Relaxed structures: amorphous Al0.9Ho0.1O1.5 on GaN

The learned potential PET-MAD made the insulator by melting and quenching. DFT then relaxed each cell, the stacks only partly.

A periodic stack with two interfaces, and hydrogen caps where the channel is cut (Al45Ga120H18Ho5N120O84), relaxed in r2SCAN:
392
Lattice="9.5674 5.5237 0 -9.5674 5.5237 0 0 0 45.7675" pbc="T T T"
Ga -4.734 2.76 0
Ga -1.611 2.847 0.12
Ga 3.197 5.539 0.095
Ga 0.015 5.565 0.106
Ga 6.43 5.59 0.058
Ga -1.574 8.331 0.074
N -0.012 1.863 0.597
N 3.204 1.914 0.608
N -4.749 4.605 0.601
N 4.818 4.644 0.62
N -7.906 4.651 0.58
N 0.046 7.411 0.631
N -3.164 1.871 0.708
N 1.601 4.594 0.653
N -1.594 4.688 0.698
N 8.026 4.671 0.667
N -3.179 7.395 0.672
N 3.209 7.387 0.657
Ga -7.961 4.613 2.545
Ga -3.192 1.843 2.629
Ga 0.001 1.835 2.574
Ga 3.192 1.849 2.565
Ga -4.782 4.604 2.564
Ga -1.602 4.619 2.627
Ga 1.596 4.593 2.608
Ga 4.791 4.602 2.592
Ga 7.987 4.62 2.596
Ga -3.19 7.366 2.603
Ga 0.011 7.377 2.595
Ga 3.189 7.375 2.598
N 0 0 3.237
N -4.784 2.762 3.237
N -1.595 2.762 3.237
N 1.595 2.762 3.237
N 4.784 2.762 3.237
N -6.378 5.524 3.237
N -3.189 5.524 3.237
N 0 5.524 3.237
N 3.189 5.524 3.237
N 6.378 5.524 3.237
N -1.595 8.286 3.237
N 1.595 8.286 3.237
Ga 0 0 5.194
Ga -4.784 2.762 5.194
Ga -1.595 2.762 5.194
Ga 1.595 2.762 5.194
Ga 4.784 2.762 5.194
Ga -6.378 5.524 5.194
Ga -3.189 5.524 5.194
Ga 0 5.524 5.194
Ga 3.189 5.524 5.194
Ga 6.378 5.524 5.194
Ga -1.595 8.286 5.194
Ga 1.595 8.286 5.194
N -3.189 1.841 5.835
N 0 1.841 5.835
N 3.189 1.841 5.835
N -7.973 4.603 5.835
N -4.784 4.603 5.835
N -1.595 4.603 5.835
N 1.595 4.603 5.835
N 4.784 4.603 5.835
N 7.973 4.603 5.835
N -3.189 7.365 5.835
N 0 7.365 5.835
N 3.189 7.365 5.835
Ga -3.189 1.841 7.792
Ga 0 1.841 7.792
Ga 3.189 1.841 7.792
Ga -7.973 4.603 7.792
Ga -4.784 4.603 7.792
Ga -1.595 4.603 7.792
Ga 1.595 4.603 7.792
Ga 4.784 4.603 7.792
Ga 7.973 4.603 7.792
Ga -3.189 7.365 7.792
Ga 0 7.365 7.792
Ga 3.189 7.365 7.792
N 0 0 8.432
N -4.784 2.762 8.432
N -1.595 2.762 8.432
N 1.595 2.762 8.432
N 4.784 2.762 8.432
N -6.378 5.524 8.432
N -3.189 5.524 8.432
N 0 5.524 8.432
N 3.189 5.524 8.432
N 6.378 5.524 8.432
N -1.595 8.286 8.432
N 1.595 8.286 8.432
Ga 0 0 10.389
Ga -4.784 2.762 10.389
Ga -1.595 2.762 10.389
Ga 1.595 2.762 10.389
Ga 4.784 2.762 10.389
Ga -6.378 5.524 10.389
Ga -3.189 5.524 10.389
Ga 0 5.524 10.389
Ga 3.189 5.524 10.389
Ga 6.378 5.524 10.389
Ga -1.595 8.286 10.389
Ga 1.595 8.286 10.389
N -3.189 1.841 11.029
N 0 1.841 11.029
N 3.189 1.841 11.029
N -7.973 4.603 11.029
N -4.784 4.603 11.029
N -1.595 4.603 11.029
N 1.595 4.603 11.029
N 4.784 4.603 11.029
N 7.973 4.603 11.029
N -3.189 7.365 11.029
N 0 7.365 11.029
N 3.189 7.365 11.029
H -3.189 1.841 12.049
H 0 1.841 12.049
H 3.189 1.841 12.049
H -7.973 4.603 12.049
H -1.595 4.603 12.049
H 4.784 4.603 12.049
H -3.189 7.365 12.049
H 0 7.365 12.049
H 3.189 7.365 12.049
H -3.189 1.841 16.009
H 0 1.841 16.009
H 3.189 1.841 16.009
H -7.973 4.603 16.009
H -1.595 4.603 16.009
H 4.784 4.603 16.009
H -3.189 7.365 16.009
H 0 7.365 16.009
H 3.189 7.365 16.009
N -3.189 1.841 17.029
N 0 1.841 17.029
N 3.189 1.841 17.029
N -7.973 4.603 17.029
N -4.784 4.603 17.029
N -1.595 4.603 17.029
N 1.595 4.603 17.029
N 4.784 4.603 17.029
N 7.973 4.603 17.029
N -3.189 7.365 17.029
N 0 7.365 17.029
N 3.189 7.365 17.029
Ga 0 0 17.669
Ga -4.784 2.762 17.669
Ga -1.595 2.762 17.669
Ga 1.595 2.762 17.669
Ga 4.784 2.762 17.669
Ga -6.378 5.524 17.669
Ga -3.189 5.524 17.669
Ga 0 5.524 17.669
Ga 3.189 5.524 17.669
Ga 6.378 5.524 17.669
Ga -1.595 8.286 17.669
Ga 1.595 8.286 17.669
N 0 0 19.626
N -4.784 2.762 19.626
N -1.595 2.762 19.626
N 1.595 2.762 19.626
N 4.784 2.762 19.626
N -6.378 5.524 19.626
N -3.189 5.524 19.626
N 0 5.524 19.626
N 3.189 5.524 19.626
N 6.378 5.524 19.626
N -1.595 8.286 19.626
N 1.595 8.286 19.626
Ga -3.189 1.841 20.266
Ga 0 1.841 20.266
Ga 3.189 1.841 20.266
Ga -7.973 4.603 20.266
Ga -4.784 4.603 20.266
Ga -1.595 4.603 20.266
Ga 1.595 4.603 20.266
Ga 4.784 4.603 20.266
Ga 7.973 4.603 20.266
Ga -3.189 7.365 20.266
Ga 0 7.365 20.266
Ga 3.189 7.365 20.266
N -3.189 1.841 22.223
N 0 1.841 22.223
N 3.189 1.841 22.223
N -7.973 4.603 22.223
N -4.784 4.603 22.223
N -1.595 4.603 22.223
N 1.595 4.603 22.223
N 4.784 4.603 22.223
N 7.973 4.603 22.223
N -3.189 7.365 22.223
N 0 7.365 22.223
N 3.189 7.365 22.223
Ga 0 0 22.863
Ga -4.784 2.762 22.863
Ga -1.595 2.762 22.863
Ga 1.595 2.762 22.863
Ga 4.784 2.762 22.863
Ga -6.378 5.524 22.863
Ga -3.189 5.524 22.863
Ga 0 5.524 22.863
Ga 3.189 5.524 22.863
Ga 6.378 5.524 22.863
Ga -1.595 8.286 22.863
Ga 1.595 8.286 22.863
N 0 0 24.82
N -4.784 2.762 24.82
N -1.595 2.762 24.82
N 1.595 2.762 24.82
N 4.784 2.762 24.82
N -6.378 5.524 24.82
N -3.189 5.524 24.82
N 0 5.524 24.82
N 3.189 5.524 24.82
N 6.378 5.524 24.82
N -1.595 8.286 24.82
N 1.595 8.286 24.82
Ga -3.183 1.844 25.432
Ga 3.175 7.356 25.445
Ga -0.004 1.833 25.466
Ga 3.183 1.841 25.472
Ga -4.776 4.62 25.485
Ga -1.611 4.602 25.485
Ga 1.591 4.602 25.466
Ga 4.791 4.587 25.454
Ga -3.19 7.369 25.512
Ga -0.007 7.358 25.473
Ga -1.593 10.107 25.479
Ga 1.589 10.127 25.456
N -0.038 1.785 27.405
N 3.136 1.813 27.412
N 4.811 4.538 27.387
N -1.656 4.578 27.43
N 1.587 4.585 27.414
N -0.024 7.305 27.421
N 3.145 7.321 27.394
N 6.36 7.359 27.363
N -1.607 10.041 27.441
N 1.557 10.091 27.391
N -4.789 4.623 27.463
N -3.212 7.361 27.479
Ga 4.76 8.274 27.911
Ga -1.619 2.74 28.049
Ga 3.208 5.453 28.001
Ga 6.392 5.499 27.973
Ga 1.541 8.243 28.014
Ga -0.026 10.992 28.049
Ga 1.547 2.741 28.059
Ga -6.433 5.514 28.061
Ga -0.028 5.464 28.062
Ga -4.846 8.229 28.118
Ga -3.197 5.546 28.201
Ga -1.595 8.193 28.182
O 3.74 5.327 29.779
O 6.492 5.962 29.79
O 4.464 8.119 29.765
O -1.432 2.577 29.901
O 1.357 2.818 29.855
O -0.258 5.179 29.853
O -6.603 5.279 29.882
O -5.166 8.037 29.943
O 1.509 8.492 29.903
O -0.317 10.768 29.931
O -3.053 5.935 30.029
O -1.213 7.932 30.023
Al 4.92 6.522 30.4
Al 3.1 9.127 30.424
Al -1.479 0.927 30.65
Al -0.048 9.096 30.701
Al -0.065 3.5 30.775
Al 4.157 4.052 31.039
Al -1.467 5.976 30.98
Al -3.922 7.164 31.271
Ho 2.329 1.477 31.416
O 5.637 3.407 31.803
O 0.084 1.984 31.9
O 2.793 3.597 32.039
O 4.695 5.923 31.995
O -0.695 4.64 32.1
O -5.185 6.217 32.065
O 3.462 8.88 32.065
O 7.522 6.14 32.268
O -2.455 6.673 32.337
O -0.049 9.262 32.396
Al -5.822 4.879 32.985
O -7.49 5.421 33.086
Al -0.961 1.54 33.302
Ho 6.186 4.753 33.405
Ho 4.139 7.398 33.576
Al 0.664 10.11 33.728
Al 2.791 3.763 33.8
Al -0.424 4.416 33.854
Al -2.553 6.72 34.119
O -5.067 3.947 34.243
O 3.484 2.322 34.37
O -1.184 2.906 34.356
O 1.187 4.013 34.417
O 4.01 4.979 34.365
O -0.253 0.41 34.465
O 6.026 6.798 34.48
O -3.141 8.353 34.522
O -1.072 5.889 34.682
O -3.958 6.056 35.15
O 0.684 9.073 35.231
Al -4.666 7.688 35.286
O 2.987 7.207 35.416
Al -4.766 4.584 35.849
Al 3.717 5.688 35.935
Al -3.226 1.866 36.069
Ho 0.313 2.144 36.065
Al 1.889 8.25 36.368
Al -0.68 6 36.472
O -3.661 3.462 36.635
O -6.463 4.146 36.565
Al -0.225 9.723 36.606
O -6.813 6.94 36.734
O 4.963 2.878 36.925
O -0.587 4.292 36.904
O 5.039 6.356 36.926
O 1.002 6.587 36.897
O -1.784 1.676 37.012
O 2.854 4.597 37.016
O -1.963 9.797 37.021
O -1.864 7.059 37.128
O 0.139 0.212 37.417
Al 3.188 2.91 37.554
Al -2.916 8.342 37.569
Al -6.439 5.533 37.666
O 0.886 8.912 37.818
O -4.71 5.361 37.966
Al 7.92 5.788 38.043
O 1.21 2.891 38.06
Al 1.729 5.508 38.085
Al -3.709 3.969 38.353
Al -0.461 3.704 38.556
Al 4.834 6.547 38.645
Al 0.664 10.053 39.142
O -7.429 5.734 39.188
O 6.378 5.908 39.191
O 3.176 5.968 39.184
O 4.827 8.234 39.211
O -2.19 3.764 39.252
O 0.43 5.164 39.26
O -3.326 8.618 39.31
O 3.292 2.666 39.374
O -1.021 10.399 39.487
Al 1.552 2.012 39.656
O -0.194 2.473 39.922
Al 6.934 4.507 40.177
Al 4.787 2.784 40.342
O 1.19 9.666 40.822
Al -1.649 2.885 40.88
Al 0.119 5.541 40.939
Al 3.306 5.46 40.907
Al -4.949 2.913 40.979
O 4.697 4.433 41.043
Al -7.039 5.276 40.989
O 1.722 1.312 41.433
O -5.628 4.414 41.362
O -4.557 7.071 41.485
O -3.323 2.555 41.589
O 1.734 4.901 41.62
O -0.111 7.075 41.56
O 3.613 7.068 41.648
O -1.13 4.463 41.679
O -2.156 9.627 41.784
O -1.124 1.752 42.292
Ho 0.01 8.887 42.47
Al 0.562 1.482 42.804
Al -4.484 6.719 43.141
Al -2.827 1.828 43.157
Al 6.634 3.962 43.306
Al 1.5 4.603 43.346
Al -1.651 4.761 43.328
Al 3.254 7.268 43.368
O 1.335 2.886 43.82
O -9.15 5.587 43.84
O -3.002 5.795 43.848
O 6.548 5.676 43.933
O 1.847 8.214 43.868
O -4.278 8.425 43.907
O -0.05 5.244 44.017
O 2.85 5.588 43.994
O -5.825 6.011 43.967
O 4.844 7.77 43.976
O -2.128 3.207 44.13
O -1.553 8.663 44.072
Ga -9.514 5.535 45.644
Ga -6.308 5.589 45.637
Ga 1.582 2.751 45.737
Ga 4.827 2.805 45.735
Ga 1.644 8.334 45.719
Ga -3.19 5.579 45.757

A periodic stack with two interfaces, and hydrogen caps where the channel is cut (Al45Ga120H18Ho5N120O84), relaxed in r2SCAN:
392
Lattice="9.5674 5.5237 0 -9.5674 5.5237 0 0 0 45.9957" pbc="T T T"
Ga -3.184 5.477 0.002
Ga 1.645 8.368 0.002
Ga -4.773 2.778 0.102
Ga 0.032 5.509 0.051
Ga -6.349 5.563 0.115
Ga -4.68 8.341 0.078
Ga -1.536 8.29 0.078
N -3.16 1.829 0.632
N 0.065 1.891 0.57
N -1.579 4.585 0.637
N 1.645 4.611 0.626
N 4.807 4.674 0.58
N 0.072 7.387 0.627
N 3.273 1.899 0.669
N -7.944 4.641 0.698
N -4.779 4.615 0.701
N -3.133 7.335 0.653
N 3.189 7.394 0.665
N -1.563 10.134 0.662
Ga 0.01 1.854 2.554
Ga 3.195 1.854 2.609
Ga -7.974 4.604 2.619
Ga -4.784 4.606 2.627
Ga -1.596 4.595 2.587
Ga 1.606 4.6 2.578
Ga 4.785 4.624 2.568
Ga 7.976 4.609 2.599
Ga -3.183 7.354 2.606
Ga 0.015 7.37 2.594
Ga 3.183 7.367 2.601
Ga 6.387 7.358 2.585
N 0 0 3.237
N -4.784 2.762 3.237
N -1.595 2.762 3.237
N 1.595 2.762 3.237
N 4.784 2.762 3.237
N -6.378 5.524 3.237
N -3.189 5.524 3.237
N 0 5.524 3.237
N 3.189 5.524 3.237
N 6.378 5.524 3.237
N -1.595 8.286 3.237
N 1.595 8.286 3.237
Ga 0 0 5.194
Ga -4.784 2.762 5.194
Ga -1.595 2.762 5.194
Ga 1.595 2.762 5.194
Ga 4.784 2.762 5.194
Ga -6.378 5.524 5.194
Ga -3.189 5.524 5.194
Ga 0 5.524 5.194
Ga 3.189 5.524 5.194
Ga 6.378 5.524 5.194
Ga -1.595 8.286 5.194
Ga 1.595 8.286 5.194
N -3.189 1.841 5.835
N 0 1.841 5.835
N 3.189 1.841 5.835
N -7.973 4.603 5.835
N -4.784 4.603 5.835
N -1.595 4.603 5.835
N 1.595 4.603 5.835
N 4.784 4.603 5.835
N 7.973 4.603 5.835
N -3.189 7.365 5.835
N 0 7.365 5.835
N 3.189 7.365 5.835
Ga -3.189 1.841 7.792
Ga 0 1.841 7.792
Ga 3.189 1.841 7.792
Ga -7.973 4.603 7.792
Ga -4.784 4.603 7.792
Ga -1.595 4.603 7.792
Ga 1.595 4.603 7.792
Ga 4.784 4.603 7.792
Ga 7.973 4.603 7.792
Ga -3.189 7.365 7.792
Ga 0 7.365 7.792
Ga 3.189 7.365 7.792
N 0 0 8.432
N -4.784 2.762 8.432
N -1.595 2.762 8.432
N 1.595 2.762 8.432
N 4.784 2.762 8.432
N -6.378 5.524 8.432
N -3.189 5.524 8.432
N 0 5.524 8.432
N 3.189 5.524 8.432
N 6.378 5.524 8.432
N -1.595 8.286 8.432
N 1.595 8.286 8.432
Ga 0 0 10.389
Ga -4.784 2.762 10.389
Ga -1.595 2.762 10.389
Ga 1.595 2.762 10.389
Ga 4.784 2.762 10.389
Ga -6.378 5.524 10.389
Ga -3.189 5.524 10.389
Ga 0 5.524 10.389
Ga 3.189 5.524 10.389
Ga 6.378 5.524 10.389
Ga -1.595 8.286 10.389
Ga 1.595 8.286 10.389
N -3.189 1.841 11.029
N 0 1.841 11.029
N 3.189 1.841 11.029
N -7.973 4.603 11.029
N -4.784 4.603 11.029
N -1.595 4.603 11.029
N 1.595 4.603 11.029
N 4.784 4.603 11.029
N 7.973 4.603 11.029
N -3.189 7.365 11.029
N 0 7.365 11.029
N 3.189 7.365 11.029
H -3.189 1.841 12.049
H 0 1.841 12.049
H 3.189 1.841 12.049
H -7.973 4.603 12.049
H -1.595 4.603 12.049
H 4.784 4.603 12.049
H -3.189 7.365 12.049
H 0 7.365 12.049
H 3.189 7.365 12.049
H -3.189 1.841 16.009
H 0 1.841 16.009
H 3.189 1.841 16.009
H -7.973 4.603 16.009
H -1.595 4.603 16.009
H 4.784 4.603 16.009
H -3.189 7.365 16.009
H 0 7.365 16.009
H 3.189 7.365 16.009
N -3.189 1.841 17.029
N 0 1.841 17.029
N 3.189 1.841 17.029
N -7.973 4.603 17.029
N -4.784 4.603 17.029
N -1.595 4.603 17.029
N 1.595 4.603 17.029
N 4.784 4.603 17.029
N 7.973 4.603 17.029
N -3.189 7.365 17.029
N 0 7.365 17.029
N 3.189 7.365 17.029
Ga 0 0 17.669
Ga -4.784 2.762 17.669
Ga -1.595 2.762 17.669
Ga 1.595 2.762 17.669
Ga 4.784 2.762 17.669
Ga -6.378 5.524 17.669
Ga -3.189 5.524 17.669
Ga 0 5.524 17.669
Ga 3.189 5.524 17.669
Ga 6.378 5.524 17.669
Ga -1.595 8.286 17.669
Ga 1.595 8.286 17.669
N 0 0 19.626
N -4.784 2.762 19.626
N -1.595 2.762 19.626
N 1.595 2.762 19.626
N 4.784 2.762 19.626
N -6.378 5.524 19.626
N -3.189 5.524 19.626
N 0 5.524 19.626
N 3.189 5.524 19.626
N 6.378 5.524 19.626
N -1.595 8.286 19.626
N 1.595 8.286 19.626
Ga -3.189 1.841 20.266
Ga 0 1.841 20.266
Ga 3.189 1.841 20.266
Ga -7.973 4.603 20.266
Ga -4.784 4.603 20.266
Ga -1.595 4.603 20.266
Ga 1.595 4.603 20.266
Ga 4.784 4.603 20.266
Ga 7.973 4.603 20.266
Ga -3.189 7.365 20.266
Ga 0 7.365 20.266
Ga 3.189 7.365 20.266
N -3.189 1.841 22.223
N 0 1.841 22.223
N 3.189 1.841 22.223
N -7.973 4.603 22.223
N -4.784 4.603 22.223
N -1.595 4.603 22.223
N 1.595 4.603 22.223
N 4.784 4.603 22.223
N 7.973 4.603 22.223
N -3.189 7.365 22.223
N 0 7.365 22.223
N 3.189 7.365 22.223
Ga 0 0 22.863
Ga -4.784 2.762 22.863
Ga -1.595 2.762 22.863
Ga 1.595 2.762 22.863
Ga 4.784 2.762 22.863
Ga -6.378 5.524 22.863
Ga -3.189 5.524 22.863
Ga 0 5.524 22.863
Ga 3.189 5.524 22.863
Ga 6.378 5.524 22.863
Ga -1.595 8.286 22.863
Ga 1.595 8.286 22.863
N 0 0 24.82
N -4.784 2.762 24.82
N -1.595 2.762 24.82
N 1.595 2.762 24.82
N 4.784 2.762 24.82
N -6.378 5.524 24.82
N -3.189 5.524 24.82
N 0 5.524 24.82
N 3.189 5.524 24.82
N 6.378 5.524 24.82
N -1.595 8.286 24.82
N 1.595 8.286 24.82
Ga 3.176 1.855 25.435
Ga -4.782 4.599 25.405
Ga 3.182 7.36 25.439
Ga 1.575 10.124 25.417
Ga -3.18 1.838 25.45
Ga -0.004 1.847 25.525
Ga -1.586 4.59 25.471
Ga 1.589 4.609 25.529
Ga 4.767 4.603 25.514
Ga -0.004 7.345 25.494
Ga -3.191 7.374 25.482
Ga -1.591 10.123 25.463
N 3.12 1.843 27.344
N -4.8 4.598 27.323
N 1.518 10.119 27.33
N -1.618 4.545 27.421
N 6.361 7.322 27.369
N 3.147 7.377 27.352
N -1.607 10.089 27.393
N -0.043 1.854 27.519
N 1.56 4.618 27.509
N 4.714 4.583 27.523
N -0.015 7.287 27.473
N -3.205 7.364 27.459
Ga -6.441 5.503 27.818
Ga -3.2 5.48 27.94
Ga 4.761 8.276 27.926
Ga 6.369 5.481 28.012
Ga 1.575 8.3 27.973
Ga 9.529 5.51 28.093
Ga -4.869 8.229 28.091
Ga -1.581 8.265 28.078
Ga -1.684 2.719 28.162
Ga 1.586 2.762 28.155
Ga -0.08 5.439 28.19
Ga 3.137 5.607 28.182
O -6.4 5.334 29.644
O 4.753 8.029 29.713
O -3.334 5.269 29.812
O 6.683 5.563 29.831
O -5.102 7.641 29.829
O 1.643 8.561 29.835
O -1.242 8.406 29.902
O 0.042 10.832 29.922
O -2.131 2.825 30
O 1.821 2.949 29.966
O 2.88 6.067 29.97
O -0.427 5.161 30.095
Al -4.864 5.93 30.3
Al -7.859 4.868 30.731
Al 6.143 7.126 30.67
Al -1.992 4.514 30.843
Al 3.295 7.819 30.844
Al -1.584 10.08 30.82
Al 0.235 8.051 30.877
Al 2.972 2.116 31.105
Ho 1.597 4.849 31.221
O -6.645 3.883 31.778
O -7.539 6.265 31.791
O 1.289 7.046 31.846
O 4.754 7.237 31.876
O -2.942 8.974 31.896
O -0.162 9.416 31.939
O -5.033 6.463 31.959
O 7.24 6.104 32.123
O 3.165 3.47 32.159
O -2.476 5.881 32.226
O -2.167 3.438 32.475
Al -3.502 7.365 32.464
Al -6.411 5.233 33.039
Al 6.524 4.663 33.184
Al -1.86 1.85 33.285
Al -3.049 4.681 33.441
O 1.794 5.164 33.441
O 4.87 5.162 33.617
Al 4.643 6.961 33.587
Al 3.279 4.285 33.688
Al 1.565 6.896 33.654
Al -0.123 9.368 33.77
O -4.823 4.526 33.891
O -8.206 4.755 34.074
O -0.339 1.681 34.153
O -6.604 6.692 34.215
O 3.126 7.383 34.218
O -3.721 7.566 34.201
O -1.682 9.99 34.197
O 0.089 7.655 34.282
O 6.219 7.391 34.388
Al 1.273 0.867 34.65
O -2.644 4.929 35.116
Al -5.245 7.439 35.141
O 3.502 3.533 35.252
O 0.222 3.94 35.6
Al -4.314 4.645 35.668
Ho -1.659 7.061 35.675
Al -0.457 2.411 35.829
Al 6.182 7.222 36.206
O -5.061 6.084 36.296
O 0.915 1.329 36.352
O 5.644 5.56 36.582
O -1.824 2.028 36.75
O -4.474 3.138 36.744
Al 4.086 4.47 36.711
O -1.496 8.834 36.716
O 5.24 3.072 36.909
Al 0.815 4.747 36.945
O 2.464 5.437 36.855
Al 6.698 4.128 37.26
O -0.348 5.988 37.338
O -2.963 6.502 37.594
Al -4.623 7.073 37.883
Al 1.46 1.727 37.976
O -6.408 7.165 38.17
O 0.973 3.464 38.3
Al -5.17 3.193 38.41
O 4.082 4.762 38.546
Al 2.856 6.003 38.486
Al -1.614 6.128 38.508
O 2.968 7.753 38.68
O 6.806 4.193 39.067
O -4.976 4.784 39.219
O 1.071 0.988 39.519
O -4.505 7.783 39.643
O -4.078 2.451 39.69
O 1.657 5.708 39.727
Al 5.135 4.034 39.806
O -2.053 4.904 39.75
O -1.009 7.182 39.836
Al 1.253 3.953 39.989
Al -3.575 4.123 40.134
Al -1.672 8.871 40.21
Ho -6.318 6.719 40.34
O -0.028 9.493 40.272
Ho 1.457 7.874 40.423
Al -9.213 5.595 40.817
O 4.784 5.216 41.031
Al -0.943 5.741 40.98
O 2.417 3.191 41.092
Al 4.975 6.913 41.096
O 0.053 4.318 41.248
O 3.369 7.595 41.725
O -2.551 8.95 41.715
O -0.892 0.732 41.752
O -7.719 5.214 41.784
O -3.781 4.273 41.87
O 0.475 6.803 42.05
O -2.011 6.242 42.3
O -5.083 6.747 42.254
O 6.175 7.289 42.319
Ho 1.671 4.676 42.73
Al -3.665 5.833 42.66
Al 7.622 6.511 43.036
Al -3.419 3.253 43.338
Al -0.717 6.843 43.34
Al -2.93 9.093 43.36
Al -7.899 4.946 43.496
Al 3.225 7.62 43.467
Al -5.957 7.456 43.581
O -1.91 2.516 44.122
O 2.261 2.995 44.11
O 6.779 5.218 44.081
O 2.956 5.988 44.107
O 1.939 8.728 44.111
O -3.394 5.02 44.219
O -9.404 5.468 44.2
O 0.016 5.519 44.232
O -1.589 8.128 44.209
O -4.454 8.338 44.185
O -6.548 5.879 44.286
O 4.674 8.285 44.251
Ga -1.567 2.757 45.936
Ga 1.701 2.793 45.923
Ga 6.445 5.529 45.931
Ga 3.184 5.588 45.92
Ga -9.534 5.54 45.988
